Relaxed point defects in ZrNiGe (F-43m)

Each is one defect in a periodic cell, named by the atoms that it adds and removes. Nearby atoms may have rearranged, and its site needn't be the most stable one. Unless it was free, the lattice is the bulk crystal's, which may come from another functional.

One Zr vacancy (Ge16Ni16Zr15, charge -1, atomic moments summing to 0.9 μB), relaxed in r2SCAN:
47
Lattice="-5.8565 5.8565 -5.8565 5.8565 5.8565 -5.8565 -5.8565 -5.8565 -5.8565" pbc="T T T"
Ge -5.853 5.855 -14.641
Ni -4.368 4.37 -13.168
Ni -1.391 1.39 -13.093
Zr -8.805 2.904 -11.735
Ge -5.856 2.922 -11.711
Zr -2.909 2.91 -11.688
Zr -5.854 5.853 -11.712
Ge -2.925 5.859 -11.714
Ge 0.001 8.79 -11.71
Ni -1.391 -1.378 -10.324
Ni -10.334 1.372 -10.34
Ni -7.339 4.369 -10.259
Ni -4.369 7.337 -10.261
Ni -4.404 1.478 -10.235
Ni -1.482 4.404 -10.231
Zr -8.803 -0.021 -8.807
Ge -5.856 0.001 -8.789
Zr -2.909 0.023 -8.803
Ge -8.805 2.901 -8.812
Zr -5.863 2.95 -8.763
Ge -2.944 2.948 -8.766
Zr -0.021 2.908 -8.805
Zr -2.947 5.872 -8.765
Ge 0.003 5.857 -8.782
Ge -2.902 8.808 -8.81
Zr 0.016 8.802 -8.805
Ni -4.369 -1.453 -7.343
Ni -7.338 1.455 -7.344
Ni -1.483 1.483 -7.31
Ni 1.454 4.373 -7.341
Ni -1.448 7.33 -7.337
Ni -4.478 4.492 -7.222
Ge -5.854 -2.929 -5.857
Zr -5.854 0.002 -5.86
Ge -2.926 -0.002 -5.854
Ge 0.004 2.93 -5.855
Zr 2.953 2.952 -5.873
Ge -2.935 5.856 -5.856
Zr 0.007 5.854 -5.859
Ge 2.957 5.856 -5.858
Zr -2.946 2.947 -5.842
Ni -4.37 1.454 -4.377
Ni -1.448 4.376 -4.382
Zr -2.905 -0.018 -2.905
Ge 0 0.002 -2.927
Ge -2.904 2.903 -2.906
Zr 0.019 2.907 -2.91

One Ge vacancy (Ge15Ni16Zr16, charge -4), relaxed in r2SCAN:
47
Lattice="-5.8565 5.8565 -5.8565 5.8565 5.8565 -5.8565 -5.8565 -5.8565 -5.8565" pbc="T T T"
Ni -7.343 1.485 -13.17
Ni -4.37 4.406 -13.202
Ni -1.384 7.227 -13.089
Zr -5.798 5.913 -11.774
Ge -2.974 0.01 -11.705
Zr -5.919 0.058 -11.659
Zr -2.929 2.928 -11.715
Ge -5.851 2.965 -11.719
Ge -2.885 5.846 -11.703
Ni -10.324 1.372 -10.346
Ni -7.341 -1.452 -10.232
Ni -4.42 1.489 -10.226
Ni -1.438 4.366 -10.225
Zr -2.928 0.002 -8.787
Ge -0.007 -0.006 -8.823
Zr -8.782 0.124 -8.789
Zr -6.005 2.926 -8.791
Ge -2.929 2.929 -8.785
Zr 0.146 2.93 -8.789
Zr -2.93 5.852 -8.787
Zr 0 8.784 -8.788
Ge -5.852 -0.001 -8.749
Ge -0.005 5.857 -8.749
Ni -1.437 1.493 -7.353
Ni -4.421 4.361 -7.355
Ni -4.37 -1.485 -7.312
Ni 1.38 4.485 -7.232
Zr 2.926 2.928 -5.986
Ge -5.864 -2.964 -5.864
Ge -2.885 0.014 -5.871
Ge -5.853 2.89 -5.856
Zr -2.929 2.928 -5.866
Ge -0.005 2.967 -5.858
Ge -2.972 5.843 -5.872
Zr -5.796 -0.059 -5.803
Zr -2.927 -2.928 -5.737
Ni -1.389 -1.372 -4.49
Ni -4.374 1.45 -4.376
Ni 1.483 1.484 -4.413
Ni 4.371 4.372 -4.414
Ge 0.005 0.005 -2.968
Zr -2.932 -0.126 -2.932
Ge -2.929 2.928 -2.928
Zr 0 2.928 -2.931
Ge 2.928 2.929 -2.931
Ni -1.487 1.447 -1.489
Zr -0.059 -0.057 -0.061

One Ge vacancy (Ge15Ni16Zr16, charge -1, atomic moments summing to 1.9 μB), relaxed in r2SCAN:
47
Lattice="-5.8565 5.8565 -5.8565 5.8565 5.8565 -5.8565 -5.8565 -5.8565 -5.8565" pbc="T T T"
Ni -7.335 1.477 -13.175
Ni -4.379 4.4 -13.196
Ni -1.402 7.251 -13.112
Zr -5.879 0.023 -11.694
Ge -2.939 0.007 -11.708
Ge -5.853 2.935 -11.716
Zr -2.929 2.928 -11.715
Ge -2.918 5.85 -11.708
Ni -10.312 1.393 -10.323
Ni -7.334 -1.458 -10.241
Ni -4.404 1.479 -10.237
Ni -1.454 4.375 -10.237
Ge -5.854 -0.001 -8.78
Zr -2.929 0.003 -8.788
Ge -0.005 -0.002 -8.795
Zr -8.785 0.055 -8.788
Zr -5.925 2.927 -8.789
Ge -2.929 2.928 -8.787
Zr 0.067 2.929 -8.789
Zr -2.929 5.852 -8.788
Ge -0.004 5.859 -8.78
Zr 0 8.784 -8.787
Ni -4.379 -1.479 -7.318
Ni -1.453 1.481 -7.343
Ni -4.405 4.373 -7.344
Ni 1.4 4.46 -7.257
Ge -5.861 -2.935 -5.86
Ge -2.919 0.008 -5.866
Zr 0.023 0.025 -5.888
Ge -5.853 2.92 -5.855
Zr -2.929 2.928 -5.866
Ge -0.004 2.936 -5.856
Zr 2.927 2.928 -5.913
Zr -5.882 5.83 -5.888
Ge -2.939 5.849 -5.866
Zr -2.928 -2.929 -5.804
Zr -5.834 -0.025 -5.837
Ni -1.402 -1.395 -4.466
Ni -4.381 1.456 -4.385
Ni 1.475 1.476 -4.405
Ni 4.379 4.379 -4.406
Zr -2.93 -0.054 -2.932
Ge 0.003 0.003 -2.939
Ge -2.929 2.928 -2.93
Zr -0.001 2.928 -2.931
Ge 2.928 2.928 -2.931
Ni -1.479 1.455 -1.482

One Ge vacancy (Ge15Ni16Zr16, charge -3, atomic moments summing to 0.6 μB), relaxed in r2SCAN:
47
Lattice="-5.8565 5.8565 -5.8565 5.8565 5.8565 -5.8565 -5.8565 -5.8565 -5.8565" pbc="T T T"
Ni -4.468 7.225 -16.178
Ni -7.346 1.49 -13.162
Ni -4.381 4.395 -13.194
Zr -5.91 0.046 -11.673
Ge -2.964 0.007 -11.707
Ge -5.854 2.95 -11.714
Zr -2.927 2.928 -11.715
Ge -0.005 2.902 -11.717
Ge -2.899 5.853 -11.71
Zr -8.79 2.921 -11.568
Ni -7.334 -1.462 -10.238
Ni -4.409 1.479 -10.231
Ni -1.444 4.378 -10.232
Ge -5.853 -0.003 -8.767
Zr -2.927 -0.002 -8.786
Ge -0.009 -0.009 -8.811
Zr -8.788 0.068 -8.794
Zr -5.928 2.924 -8.788
Ge -2.919 2.929 -8.786
Zr 0.108 2.93 -8.788
Zr 2.92 5.788 -8.783
Zr -2.926 5.858 -8.787
Ge -0.006 5.861 -8.763
Zr -0.01 8.785 -8.788
Ge 2.927 8.785 -8.785
Ni -4.37 -1.487 -7.306
Ni -7.241 1.375 -7.263
Ni -1.444 1.481 -7.347
Ni -4.409 4.373 -7.35
Ni 1.383 4.488 -7.257
Zr 2.922 2.933 -6.012
Ge -2.9 0.006 -5.864
Zr 0.042 0.042 -5.902
Ge -5.857 2.904 -5.86
Zr -2.926 2.928 -5.864
Ge -0.003 2.958 -5.86
Ge -2.963 5.847 -5.869
Zr 5.806 5.809 -5.904
Zr -5.813 -0.043 -5.82
Ni -1.387 -1.376 -4.461
Ni -4.384 1.461 -4.385
Ni 1.483 1.484 -4.42
Ni 4.365 4.367 -4.421
Ge 0.005 0.006 -2.95
Zr 0.009 2.928 -2.932
Ge 2.926 2.929 -2.932
Ni -1.48 1.459 -1.484

One interstitial Ge atom (Ge17Ni16Zr16, charge +4), loosely relaxed in r2SCAN:
49
Lattice="-5.8565 5.8565 -5.8565 5.8565 5.8565 -5.8565 -5.8565 -5.8565 -5.8565" pbc="T T T"
Ge -5.845 5.799 -14.597
Ni -4.362 4.356 -13.148
Zr -8.672 2.791 -11.782
Ge -2.876 -0.014 -11.653
Ge -0.01 2.85 -11.721
Ge -5.815 2.876 -11.706
Zr -2.909 2.92 -11.662
Zr -5.81 5.803 -11.667
Ge -2.914 5.844 -11.702
Zr -2.919 8.769 -11.679
Ni -4.363 1.437 -10.224
Ni -10.216 1.453 -10.222
Ni -1.377 4.365 -10.224
Ni -4.362 7.283 -10.225
Ni -1.433 10.212 -10.223
Zr -5.803 -2.944 -8.767
Zr -8.774 -0.044 -8.773
Ge -5.847 -0.01 -8.785
Zr -2.916 -0.045 -8.773
Zr -5.818 2.923 -8.785
Zr -2.911 5.802 -8.78
Ge -2.874 8.735 -8.78
Zr 0.052 8.758 -8.775
Ge -8.733 -2.938 -8.74
Ge -8.717 2.846 -8.718
Zr -0.048 2.801 -8.67
Ge -2.909 2.88 -8.738
Ge -5.807 5.841 -8.741
Ge -0.024 5.866 -8.704
Zr 3.061 5.926 -8.643
Ni -7.261 -4.393 -7.266
Ni -4.36 -1.492 -7.25
Ni -1.451 1.41 -7.275
Ni -7.317 1.464 -7.326
Ni -4.363 4.356 -7.302
Ni 1.495 4.364 -7.337
Ni -1.411 7.264 -7.321
Ge -2.837 0.021 -5.887
Zr -5.929 0.07 -5.94
Ge -5.849 2.921 -5.849
Zr -2.917 2.906 -5.818
Ge 0.008 2.877 -5.806
Zr -5.807 5.81 -5.816
Ge -2.878 5.797 -5.847
Zr 0.049 5.81 -5.82
Ge -4.344 -1.451 -4.376
Ni -1.503 -1.491 -4.371
Ni -4.359 1.367 -4.367
Ni -1.433 4.358 -4.367

Zr in place of one Ni atom (Ge16Ni15Zr17, charge +2, atomic moments summing to 1.4 μB), loosely relaxed in r2SCAN:
48
Lattice="-5.8565 5.8565 -5.8565 5.8565 5.8565 -5.8565 -5.8565 -5.8565 -5.8565" pbc="T T T"
Ge -5.881 5.828 -14.618
Zr -2.811 5.632 -14.41
Ni -4.413 4.326 -13.12
Ni -1.448 7.317 -13.149
Ge -2.964 0.013 -11.703
Ge -5.853 2.915 -11.698
Zr -2.929 2.917 -11.704
Ge -2.946 5.862 -11.653
Zr -0.014 5.854 -11.721
Ni -4.403 1.465 -10.255
Ni -1.481 4.41 -10.256
Zr -10.026 1.428 -10.24
Ge -5.843 0.023 -8.803
Zr -2.932 0.011 -8.799
Zr -5.857 2.936 -8.787
Ge -2.956 2.917 -8.799
Zr -2.916 5.842 -8.812
Ge -5.843 5.866 -8.821
Ge 0.016 5.885 -8.794
Ge 2.904 8.726 -8.792
Zr -0.022 8.784 -8.785
Zr -0.093 3.029 -8.7
Ge 2.98 3.049 -8.687
Ni -4.408 -1.41 -7.385
Ni -4.401 4.348 -7.376
Ni -1.452 7.334 -7.364
Ni -1.487 1.467 -7.309
Ni 1.456 4.442 -7.281
Zr -2.85 -2.734 -6.05
Ge -2.863 5.744 -5.994
Ge -5.868 -2.912 -5.878
Zr -0.018 -0.002 -5.865
Ge -2.943 0.054 -5.856
Ge -5.846 2.905 -5.854
Zr -2.921 2.913 -5.877
Zr -0.006 5.858 -5.865
Ge 0.011 2.927 -5.84
Zr 2.937 2.947 -5.847
Ni -1.447 -1.424 -4.41
Ni -4.402 1.464 -4.401
Ni 1.453 1.468 -4.401
Ni -1.457 4.366 -4.391
Ni 4.365 4.372 -4.397
Ge 2.907 2.925 -2.983
Zr -2.916 0.02 -2.917
Zr -0.02 2.936 -2.935
Ni -1.487 1.469 -1.491
Zr -0.113 -0.096 -0.112

Zr in place of one Ni atom (Ge16Ni15Zr17, charge +4), loosely relaxed in r2SCAN:
48
Lattice="-5.8565 5.8565 -5.8565 5.8565 5.8565 -5.8565 -5.8565 -5.8565 -5.8565" pbc="T T T"
Ni -7.244 4.432 -16.053
Ge -8.772 2.921 -14.603
Ge -6.147 5.471 -14.259
Ni -7.345 1.472 -13.155
Ni -4.379 4.412 -13.199
Zr -5.881 0.037 -11.69
Ge -2.926 0.048 -11.683
Ge -5.891 2.933 -11.716
Zr -2.937 2.944 -11.741
Ge -2.915 5.873 -11.726
Zr -2.865 8.809 -11.683
Zr -5.82 5.868 -11.614
Ni -7.325 -1.456 -10.251
Ni -4.405 1.486 -10.272
Ni -1.423 4.365 -10.299
Ni -4.332 7.328 -10.232
Zr 0.49 1.373 -10.083
Ge -5.804 5.853 -8.867
Zr -8.695 0.015 -8.805
Ge -5.855 0.011 -8.793
Zr -2.996 0.02 -8.808
Zr -5.889 2.909 -8.818
Ge -2.948 2.895 -8.834
Zr -2.872 5.838 -8.801
Ge 0.059 5.953 -8.788
Zr 0.041 8.689 -8.803
Ge 2.811 2.923 -8.746
Zr -0.192 3.33 -8.388
Ni -1.399 1.4 -7.362
Ni -4.316 4.294 -7.418
Ni -7.286 -4.357 -7.325
Ni -4.374 -1.442 -7.347
Ni -7.325 1.461 -7.328
Ni 1.556 4.49 -7.217
Zr -5.979 5.533 -6.208
Ge -5.888 -2.761 -6.047
Zr -5.845 0.031 -5.882
Ge -2.919 -0.041 -5.854
Ge -5.796 2.83 -5.868
Zr -2.872 2.895 -5.885
Ge -3.024 5.821 -5.855
Zr -2.987 -2.982 -5.807
Ge 0.066 2.933 -5.735
Ni -1.491 -1.49 -4.404
Ni -4.335 1.452 -4.411
Ge -2.914 2.937 -2.953
Zr 0.014 2.95 -2.964
Zr -2.875 0.006 -2.917

Zr in place of one Ni atom (Ge16Ni15Zr17, charge -2, atomic moments summing to 1.5 μB), loosely relaxed in r2SCAN:
48
Lattice="-5.8565 5.8565 -5.8565 5.8565 5.8565 -5.8565 -5.8565 -5.8565 -5.8565" pbc="T T T"
Zr -5.851 2.94 -14.646
Ge -2.861 8.851 -14.553
Zr -2.885 5.785 -14.544
Ni -4.403 4.352 -13.139
Ni -1.428 7.315 -13.132
Ge -0.094 2.981 -11.767
Ge -2.952 0.009 -11.709
Ge -5.867 2.926 -11.713
Zr -2.932 2.928 -11.715
Zr -5.839 5.869 -11.734
Ge -2.927 5.86 -11.673
Zr -10.145 1.477 -10.351
Ni -4.399 1.464 -10.256
Ni -1.496 4.422 -10.247
Ni 1.456 7.32 -10.247
Ni -1.491 10.22 -10.248
Zr -5.845 -2.933 -8.776
Ge -5.845 0.004 -8.789
Zr -2.91 0.013 -8.8
Ge -0.029 -0.016 -8.77
Zr -5.878 2.922 -8.797
Ge -2.938 2.923 -8.797
Ge -5.855 5.856 -8.824
Zr -2.935 5.858 -8.785
Ge -0.002 5.888 -8.781
Zr 2.917 5.853 -8.792
Ge -2.925 8.784 -8.794
Zr -0.023 2.982 -8.738
Ni -4.39 -1.403 -7.375
Ni -4.395 4.328 -7.381
Ni -1.476 1.466 -7.311
Ni 1.471 4.432 -7.279
Ni -1.444 7.332 -7.346
Ge -2.821 5.722 -5.958
Zr -2.958 -2.816 -5.88
Zr -5.849 -0.01 -5.852
Ge -2.921 0.048 -5.861
Ge -5.848 2.89 -5.856
Zr -2.928 2.913 -5.861
Zr -5.936 5.768 -5.944
Zr -0.009 5.856 -5.855
Ge 0.009 2.926 -5.832
Zr 2.923 2.924 -5.849
Ni -1.432 -1.413 -4.408
Ni 1.461 1.464 -4.39
Ni -1.425 4.342 -4.387
Ge -2.93 2.904 -2.934
Ni -1.505 1.459 -1.506

Zr in place of one Ni atom (Ge16Ni15Zr17, charge +1, atomic moments summing to 2.1 μB), loosely relaxed in r2SCAN:
48
Lattice="-5.8565 5.8565 -5.8565 5.8565 5.8565 -5.8565 -5.8565 -5.8565 -5.8565" pbc="T T T"
Zr -5.871 2.942 -14.64
Zr -2.784 5.735 -14.42
Ni -4.397 4.359 -13.129
Ni -1.422 7.342 -13.131
Ge -3.015 0.009 -11.705
Ge -5.824 2.926 -11.696
Zr -2.935 2.939 -11.705
Ge -0.044 2.967 -11.742
Zr -0.009 5.858 -11.712
Ge 0.01 8.762 -11.693
Ge -2.94 5.865 -11.648
Zr -10.135 1.269 -10.43
Ni 1.457 7.326 -10.252
Ni -4.393 1.479 -10.24
Ni -1.484 4.414 -10.241
Zr -5.873 -2.919 -8.78
Ge -5.824 0.022 -8.791
Zr -2.938 0.012 -8.776
Ge -2.938 2.936 -8.779
Zr -5.848 2.955 -8.764
Zr -2.911 5.864 -8.801
Ge 0.013 5.871 -8.795
Zr 2.922 5.855 -8.789
Ge 2.9 8.766 -8.795
Ge -0.052 -0.025 -8.741
Zr -0.04 2.972 -8.745
Ni -4.395 -1.416 -7.356
Ni -1.414 7.345 -7.365
Ni 4.321 7.341 -7.37
Ni -1.489 1.481 -7.3
Ni -4.402 4.399 -7.324
Ni 1.459 4.403 -7.315
Zr -2.79 -2.723 -5.98
Ge -2.71 5.721 -6.013
Zr 5.561 5.716 -6.011
Zr -0.013 0.004 -5.859
Ge -2.94 0.063 -5.851
Zr -2.915 2.925 -5.853
Zr 2.922 2.929 -5.864
Zr 0.03 5.854 -5.866
Ge 0.01 2.922 -5.846
Ni -1.427 -1.415 -4.379
Ni 1.455 1.469 -4.394
Ni -1.424 4.366 -4.375
Ni 4.319 4.353 -4.38
Ge 0.011 0.025 -2.96
Ge 2.902 2.922 -2.952
Ge -2.914 -2.913 -2.916

Zr in place of one Ni atom (Ge16Ni15Zr17, charge +5, atomic moments summing to 0.8 μB), loosely relaxed in r2SCAN:
48
Lattice="-5.8565 5.8565 -5.8565 5.8565 5.8565 -5.8565 -5.8565 -5.8565 -5.8565" pbc="T T T"
Ni -7.217 4.457 -16.075
Ge -8.761 2.929 -14.596
Ge -6.217 5.409 -14.192
Ni -7.347 1.469 -13.156
Ni -4.389 4.419 -13.206
Zr -2.94 2.945 -11.752
Zr -5.863 0.044 -11.688
Ge -2.889 0.052 -11.689
Ge -5.903 2.934 -11.722
Ge -2.912 5.875 -11.735
Zr -2.859 8.814 -11.673
Zr -5.812 5.879 -11.593
Ni -7.329 -1.451 -10.26
Ni -4.4 1.492 -10.276
Ni -1.422 4.357 -10.297
Ni -4.33 7.34 -10.229
Zr 0.38 1.337 -9.997
Ge -5.817 5.848 -8.864
Zr -8.707 0.002 -8.801
Ge -5.866 0.011 -8.794
Zr -3.018 0.024 -8.816
Zr -5.889 2.905 -8.825
Ge -2.938 2.898 -8.84
Zr -2.875 5.845 -8.818
Ge 0.052 5.963 -8.789
Zr 0.056 8.678 -8.824
Ge 2.815 2.929 -8.725
Zr -0.171 3.363 -8.383
Ni -1.391 1.413 -7.375
Ni -4.318 4.297 -7.425
Ni -7.291 -4.369 -7.342
Ni -4.379 -1.451 -7.342
Ni -7.33 1.46 -7.333
Ni 1.574 4.494 -7.213
Zr -5.89 5.6 -6.203
Ge -5.874 -2.802 -6.026
Ge -2.914 -0.053 -5.864
Zr -5.845 0.028 -5.89
Ge -5.805 2.852 -5.88
Zr -2.88 2.882 -5.886
Ge -2.976 5.794 -5.883
Zr -3.011 -2.994 -5.804
Ge 0.059 2.937 -5.734
Ni -1.5 -1.498 -4.407
Ni -4.337 1.448 -4.425
Ge -2.91 2.937 -2.96
Zr 0.017 2.957 -2.964
Zr -2.877 0.009 -2.924

Ni in place of one Zr atom (Ge16Ni17Zr15, charge +2, atomic moments summing to 1.8 μB), relaxed in r2SCAN:
48
Lattice="-5.8565 5.8565 -5.8565 5.8565 5.8565 -5.8565 -5.8565 -5.8565 -5.8565" pbc="T T T"
Zr -5.858 2.933 -14.644
Ge -5.863 5.848 -14.649
Zr -2.946 5.851 -14.637
Ni -4.375 4.366 -13.18
Ni -11.707 0 -11.706
Ge -5.854 2.921 -11.715
Zr -2.912 2.928 -11.698
Zr 0.001 5.847 -11.71
Zr -5.855 5.855 -11.725
Ge -2.928 5.851 -11.712
Zr -2.916 8.776 -11.738
Ni -1.36 10.344 -10.365
Ni -7.327 4.377 -10.26
Ni -4.384 1.47 -10.239
Ni -1.476 4.387 -10.225
Ni 1.474 7.315 -10.23
Ge -5.855 -0.004 -8.788
Zr -2.911 0.006 -8.781
Ge -8.789 2.909 -8.804
Zr -5.871 2.926 -8.784
Ge -2.931 2.935 -8.774
Zr 0.014 2.919 -8.789
Ge -5.854 5.85 -8.811
Zr -2.941 5.875 -8.788
Ge -0.002 5.854 -8.778
Ge 2.932 8.766 -8.773
Ni -4.378 -1.468 -7.339
Ni -7.329 1.453 -7.333
Ni -1.479 1.487 -7.324
Ni 1.47 4.382 -7.328
Ni -1.475 7.331 -7.332
Ni -4.506 4.488 -7.223
Ge -5.866 -2.932 -5.867
Zr -2.944 -2.927 -5.864
Ge -2.928 -0.002 -5.859
Ge -5.85 2.906 -5.864
Ge -0.003 2.931 -5.857
Ge -2.955 5.84 -5.87
Zr -0.005 5.855 -5.854
Ge 2.942 5.858 -5.861
Zr -2.941 2.921 -5.835
Ni -4.493 -4.493 -4.496
Ni 1.473 1.478 -4.399
Ni -1.475 4.378 -4.378
Zr -2.917 -0.032 -2.934
Zr 0.004 2.922 -2.921
Ge 2.933 2.938 -2.948
Ni -1.358 1.347 -1.365

Ni in place of one Zr atom (Ge16Ni17Zr15, charge +4, atomic moments summing to 3.4 μB), loosely relaxed in r2SCAN:
48
Lattice="-5.8565 5.8565 -5.8565 5.8565 5.8565 -5.8565 -5.8565 -5.8565 -5.8565" pbc="T T T"
Zr -3.015 5.983 -14.708
Ge -8.75 2.948 -14.584
Zr -5.825 2.938 -14.6
Ni -4.345 4.429 -13.191
Ni -7.324 1.509 -13.143
Ni -1.339 1.408 -13.047
Zr -5.85 0.027 -11.684
Ge -2.966 0.034 -11.68
Ge -0.038 2.942 -11.744
Ge -5.865 2.954 -11.682
Zr -2.927 2.971 -11.688
Zr -5.828 5.881 -11.721
Ge -2.891 5.878 -11.726
Ge 0.018 8.744 -11.675
Ni -11.104 0.561 -11.147
Ni -1.339 -1.334 -10.304
Ni -7.324 -1.431 -10.204
Ni -4.369 1.502 -10.213
Ni -1.427 4.376 -10.199
Ni -4.365 7.343 -10.229
Zr 0.154 2.858 -8.854
Ge -8.753 -2.866 -8.77
Zr -5.825 -2.89 -8.774
Ge -5.866 0.028 -8.756
Ge -0.038 -0.03 -8.774
Ge -2.844 2.939 -8.776
Zr -5.797 2.954 -8.755
Ge 0.008 5.848 -8.756
Zr -2.901 5.883 -8.776
Zr 2.93 5.895 -8.766
Zr -2.929 0.027 -8.741
Ge -8.665 3.005 -8.709
Ni -4.348 -1.478 -7.285
Ni -7.304 1.471 -7.306
Ni -1.427 1.514 -7.338
Ni 1.454 4.411 -7.302
Ni -4.466 4.564 -7.147
Ni 4.947 4.964 -6.754
Ge 0.01 2.954 -5.864
Ge -2.888 5.837 -5.877
Zr -5.828 -0.006 -5.828
Ge -2.891 -0.011 -5.833
Zr -2.898 2.936 -5.832
Zr 2.934 2.945 -5.819
Zr -3.012 -2.995 -5.733
Ni -1.449 -1.45 -4.385
Ni -4.362 1.491 -4.37
Ge 0.016 0.038 -2.976

Ni in place of one Zr atom (Ge16Ni17Zr15, charge +3, atomic moments summing to 0.8 μB), relaxed in r2SCAN:
48
Lattice="-5.8565 5.8565 -5.8565 5.8565 5.8565 -5.8565 -5.8565 -5.8565 -5.8565" pbc="T T T"
Zr -2.942 5.831 -14.635
Ge -5.857 5.852 -14.616
Ni -4.376 4.366 -13.179
Ge -5.858 2.919 -11.715
Zr -2.915 2.929 -11.694
Zr -5.857 5.853 -11.716
Ge -2.928 5.855 -11.714
Zr -2.914 8.779 -11.737
Ni 1.332 1.341 -10.363
Ni -1.334 10.362 -10.361
Ni -7.337 4.365 -10.254
Ni -4.383 1.473 -10.238
Ni -1.478 4.386 -10.231
Ni 1.477 7.317 -10.231
Ge -5.857 -0.003 -8.789
Zr -2.915 0.016 -8.778
Ge -8.797 2.905 -8.807
Zr -5.861 2.927 -8.786
Ge -2.934 2.935 -8.776
Zr -0.007 2.923 -8.783
Ge -5.856 5.852 -8.817
Zr -2.943 5.871 -8.792
Ge 0 5.853 -8.781
Zr 0.006 8.783 -8.783
Ge 2.936 8.766 -8.774
Ni -4.379 -1.47 -7.343
Ni -7.334 1.46 -7.343
Ni -1.481 1.482 -7.323
Ni 1.473 4.376 -7.337
Ni -1.474 7.328 -7.338
Ni -4.521 4.502 -7.212
Ge -5.858 -2.915 -5.859
Zr -2.943 -2.931 -5.88
Zr -5.857 -0.004 -5.857
Ge -2.929 -0.005 -5.857
Ge -5.856 2.904 -5.859
Ge 0 2.931 -5.858
Ge -2.946 5.849 -5.862
Ni -5.858 5.851 -5.861
Zr 0 5.853 -5.857
Ge 2.945 5.854 -5.86
Zr -2.942 2.92 -5.837
Ni 1.479 1.482 -4.397
Ni -1.474 4.374 -4.381
Zr -2.914 -0.025 -2.935
Zr 0.005 2.923 -2.93
Ge 2.938 2.939 -2.947
Ni -1.336 1.346 -1.355

Ni in place of one Zr atom (Ge16Ni17Zr15, charge +5, atomic moments summing to 1 μB), loosely relaxed in r2SCAN:
48
Lattice="-5.8565 5.8565 -5.8565 5.8565 5.8565 -5.8565 -5.8565 -5.8565 -5.8565" pbc="T T T"
Zr -2.97 6.009 -14.678
Ge -8.775 2.932 -14.568
Zr -5.848 2.937 -14.598
Ni -4.355 4.453 -13.21
Ni -7.336 1.505 -13.13
Ni -1.427 7.329 -13.136
Ni -1.321 1.399 -13.016
Zr -5.852 0.035 -11.676
Ge -2.965 0.009 -11.703
Ge -0.034 2.908 -11.746
Ge -5.864 2.967 -11.694
Zr -2.93 2.974 -11.71
Ge -2.888 5.873 -11.714
Zr 0.035 5.853 -11.661
Ge 0.014 8.753 -11.697
Ni -11.155 0.51 -11.209
Ni -1.325 -1.308 -10.312
Ni -7.336 -1.417 -10.208
Ni -4.363 1.501 -10.215
Ni -1.416 4.363 -10.211
Ni -4.369 7.342 -10.213
Zr -5.849 -2.891 -8.774
Ge -8.78 -2.848 -8.787
Ge -0.033 -0.03 -8.814
Zr -5.798 2.943 -8.767
Ge -2.842 2.923 -8.792
Zr 0.157 2.877 -8.835
Zr -2.898 5.869 -8.772
Zr 2.928 5.902 -8.77
Ge -5.863 0.019 -8.744
Zr -2.932 0.005 -8.737
Ge -8.679 3.014 -8.7
Ge 0.01 5.85 -8.744
Ni -1.416 1.501 -7.351
Ni -4.356 -1.495 -7.26
Ni 1.465 4.417 -7.296
Ni -4.459 4.565 -7.147
Ni 4.95 4.957 -6.755
Zr 0.035 0.049 -5.861
Ge 0.01 2.967 -5.862
Ge -2.912 5.827 -5.888
Ge -2.889 -0.002 -5.839
Zr -2.895 2.941 -5.845
Zr 2.928 2.94 -5.813
Zr -2.969 -2.965 -5.705
Ni -1.426 -1.422 -4.383
Ni -4.365 1.505 -4.371
Ge 0.013 0.016 -2.962

Ni in place of one Zr atom (Ge16Ni17Zr15, charge -1, atomic moments summing to 2.6 μB), loosely relaxed in r2SCAN:
48
Lattice="-5.8565 5.8565 -5.8565 5.8565 5.8565 -5.8565 -5.8565 -5.8565 -5.8565" pbc="T T T"
Ge -5.852 5.859 -14.656
Zr -5.852 2.948 -14.634
Ni -4.381 4.386 -13.164
Ni -1.485 7.299 -13.197
Ge -8.812 0 -11.712
Ge -2.944 0.009 -11.703
Zr -8.803 2.904 -11.737
Ge -5.854 2.923 -11.706
Zr -2.907 2.936 -11.706
Ge -2.931 5.864 -11.711
Ni -1.436 -1.435 -10.262
Ni -10.327 1.38 -10.333
Ni -4.391 1.481 -10.234
Ni -1.473 4.405 -10.243
Zr -5.851 -2.921 -8.765
Ge -2.913 -2.911 -8.799
Zr -8.802 -0.024 -8.808
Ge -5.853 0.006 -8.788
Zr -2.907 0.007 -8.777
Ge -2.948 2.944 -8.768
Zr -0.026 2.909 -8.804
Ge 2.888 2.892 -8.82
Zr -5.884 2.951 -8.762
Ge -5.844 5.864 -8.799
Zr -2.92 5.865 -8.766
Ge 0.005 5.857 -8.78
Ge 2.942 8.769 -8.768
Ni -7.291 -4.404 -7.292
Ni -4.382 -1.45 -7.328
Ni -1.474 1.471 -7.309
Ni -4.398 4.42 -7.294
Ni 1.437 4.373 -7.34
Ni -1.447 7.326 -7.329
Ni 5.098 5.112 -6.601
Ge -5.853 -2.942 -5.853
Zr -5.859 0.003 -5.859
Zr -0.003 -0.002 -5.856
Ge 0.005 2.931 -5.855
Zr 2.95 2.949 -5.881
Zr 0.002 5.854 -5.859
Ge -2.932 0.001 -5.848
Ge -5.845 2.916 -5.848
Zr -2.919 2.948 -5.849
Ni -1.485 -1.484 -4.415
Ni -4.373 1.466 -4.373
Ni 1.483 1.484 -4.395
Ni -1.447 4.385 -4.388
Zr -2.907 -0.026 -2.908
